Relaxed surfaces of CdAlCl4 (P-1)

Miller indices refer to the conventional cell with roughly a = 6.5 Å, b = 6.5 Å, c = 9.2 Å, alpha = 83.2°, beta = 103.6°, gamma = 120.0°. A slab's termination, or an adsorbate's site, needn't be the most stable one. Unless it was free, the lattice is the bulk crystal's, which may come from another functional.

A (001) slab (4 Al, 4 Cd and 16 Cl atoms), relaxed in r2SCAN+rVV10:
24
Lattice="6.3975 0 0 -3.1924 5.5782 0 0 0 29.3325" pbc="T T F"
Cl 3.251 2.067 7.182
Cl 0.145 3.653 7.205
Cl 3.067 5.555 7.191
Al 2.159 3.756 7.981
Cd -1.056 1.88 8.862
Cl 2.189 3.751 10.095
Cl 2.184 0.046 10.232
Cd -0.948 1.921 11.46
Al 2.215 0.036 12.346
Cl 4.244 0.123 13.092
Cl -1.89 3.813 13.125
Cl 1.132 1.73 13.15
Cl 5.264 1.88 16.208
Cl 2.242 3.963 16.182
Cl -0.87 5.57 16.241
Al 4.352 0.078 16.986
Cd -2.075 3.772 17.873
Cl 4.383 0.069 19.101
Cl 1.186 1.942 19.237
Cd -1.967 3.813 20.471
Al 1.215 1.936 21.351
Cl 0.308 0.138 22.142
Cl 3.229 2.04 22.128
Cl 0.123 3.626 22.15

A (-112) slab (6 Al, 6 Cd and 24 Cl atoms), relaxed in r2SCAN+rVV10:
36
Lattice="6.3975 0 0 -1.0204 12.9066 0 0 0 26.1936" pbc="T T F"
Cl 2.065 2.269 7.281
Cl 2.14 11.556 7.989
Cl 5.281 3.335 8.28
Cl 3.078 8.204 8.697
Cd 0.293 1.112 8.912
Al 3.27 2.948 8.946
Al 2.112 9.941 9.363
Cl 2.379 4.779 9.648
Cl 0.053 9.486 9.951
Cd 5.172 11.76 10.107
Cl 3.182 1.45 10.445
Cl 5.366 6.192 11.149
Cl 3.097 10.66 11.2
Cl 0.01 2.611 11.787
Cd 3.254 4.94 12.198
Cl 2.057 7.34 12.32
Cl -0.136 12.182 12.635
Al 0.021 6.903 12.898
Al -0.034 1.101 13.296
Cl 5.5 8.728 13.558
Cl 4.328 0.664 13.873
Cd 3.131 3.063 13.995
Cl -0.023 5.392 14.407
Cl 1.018 1.812 15.045
Cl 2.267 10.25 14.993
Cl 3.203 6.553 15.749
Cd 0.192 9.15 16.087
Cl 5.312 11.424 16.242
Cl 4.005 3.224 16.545
Al 3.253 10.969 16.831
Al 3.115 5.055 17.248
Cd -0.305 6.891 17.282
Cl 2.287 12.706 17.497
Cl 1.104 4.669 17.913
Cl 3.224 9.354 18.205
Cl 4.32 5.734 18.913

A (101) slab (6 Al, 6 Cd and 24 Cl atoms), relaxed in r2SCAN+rVV10:
36
Lattice="6.4334 0 0 -2.044 11.6239 0 0 0 26.4876" pbc="T T F"
Cl -0.216 2.165 7.315
Cl 1.042 5.85 7.598
Cl 2.085 9.239 7.994
Cl 3.017 1.196 8.325
Cd 4.325 3.426 8.809
Al 1.121 7.573 8.826
Al 1.02 1.673 9.008
Cl -0.922 8.111 9.43
Cd 4.298 5.863 9.715
Cl -1.886 11.545 9.925
Cl 1.07 3.304 10.357
Cl 2.128 6.997 10.694
Cl 1.192 10.383 11.55
Cl 4.308 2.312 11.785
Cl 5.272 5.702 12.305
Cd 1.06 0.047 12.454
Cl 4.271 9.292 12.804
Al 4.314 3.969 13.136
Al 2.244 9.812 13.351
Cl 2.288 4.489 13.683
Cd 1.109 2.11 14.033
Cl 1.286 8.079 14.183
Cl 2.25 11.469 14.702
Cl 5.366 3.397 14.937
Cl 4.43 6.784 15.793
Cl -0.945 10.476 16.131
Cl 2.011 2.235 16.562
Cd 2.261 7.918 16.773
Cl 1.047 5.67 17.057
Al 1.149 0.484 17.48
Al -0.996 6.207 17.661
Cd 2.234 10.354 17.678
Cl 5.586 0.961 18.163
Cl 4.473 4.542 18.494
Cl -0.918 7.931 18.89
Cl 0.341 11.615 19.173

A (01-1) slab (6 Al, 6 Cd and 24 Cl atoms), relaxed in r2SCAN+rVV10:
36
Lattice="6.4271 0 0 -1.0303 10.6041 0 0 0 26.9214" pbc="T T F"
Cl 2.258 4.456 7.137
Cl 3.308 1.067 7.258
Cl 3.435 7.982 7.451
Al 3.242 2.95 8.224
Cl 0.186 7.152 8.628
Cl 5.277 3.582 8.743
Cd 5.27 9.442 8.755
Al 2.198 7.694 9.194
Cd 0.098 1.375 9.293
Cl 2.214 2.656 10.147
Cl 2.196 9.501 10.309
Cl 3.09 6.118 10.371
Cl 5.446 1.521 11.88
Cl 5.38 8.71 11.872
Cl -0.003 5.076 12.094
Cd 2.135 6.506 12.864
Al 5.371 10.542 12.971
Cl 1.996 0.535 13.454
Cl 3.329 4.183 13.467
Al 5.351 4.78 13.951
Cd 2.16 8.816 14.057
Cl 4.298 10.246 14.827
Cl -0.121 3.197 15.042
Cl 5.342 6.612 15.049
Cl 2.099 5.821 16.612
Cl 1.205 9.204 16.551
Cl 3.111 2.062 16.774
Cd 5.227 3.343 17.628
Al 2.097 7.628 17.727
Cl 0.049 1.136 18.179
Cd 5.452 5.88 18.166
Cl 4.109 8.17 18.293
Al 2.083 1.768 18.698
Cl 0.86 7.34 19.47
Cl 2.017 3.651 19.664
Cl 3.067 0.262 19.784

A (001) slab (6 Al, 6 Cd and 24 Cl atoms), relaxed in r2SCAN+rVV10 with the first 12 atoms held:
36
Lattice="6.3975 0 0 -3.1924 5.5782 0 0 0 38.3245" pbc="T T F"
Cl 5.269 1.87 16.207
Cl 2.236 3.964 16.182
Cl -0.862 5.577 16.244
Al 4.354 0.077 16.984
Cd -2.072 3.77 17.859
Cl 4.384 0.066 19.091
Cl 1.175 1.946 19.234
Cd -1.958 3.82 20.465
Al 1.206 1.935 21.34
Cl 0.291 0.142 22.118
Cl 3.229 2.013 22.081
Cl 0.131 3.627 22.143
Cl 3.251 2.067 7.182
Cl 0.145 3.653 7.205
Cl 3.067 5.555 7.191
Al 2.159 3.756 7.981
Cd -1.056 1.88 8.862
Cl 2.189 3.751 10.095
Cl 2.184 0.046 10.232
Cd -0.948 1.921 11.46
Al 2.215 0.036 12.346
Cl 4.244 0.123 13.092
Cl -1.89 3.813 13.125
Cl 1.132 1.73 13.15
Cl 4.427 0.282 25.174
Cl 1.315 1.889 25.233
Cl -2.141 3.778 25.2
Al 3.344 1.976 25.978
Cd 0.11 0.091 26.865
Cl 3.375 1.966 28.092
Cl 0.178 3.839 28.229
Cd 0.218 0.132 29.463
Al 0.208 3.834 30.343
Cl -0.7 2.035 31.134
Cl 2.222 3.937 31.12
Cl -0.884 5.523 31.142
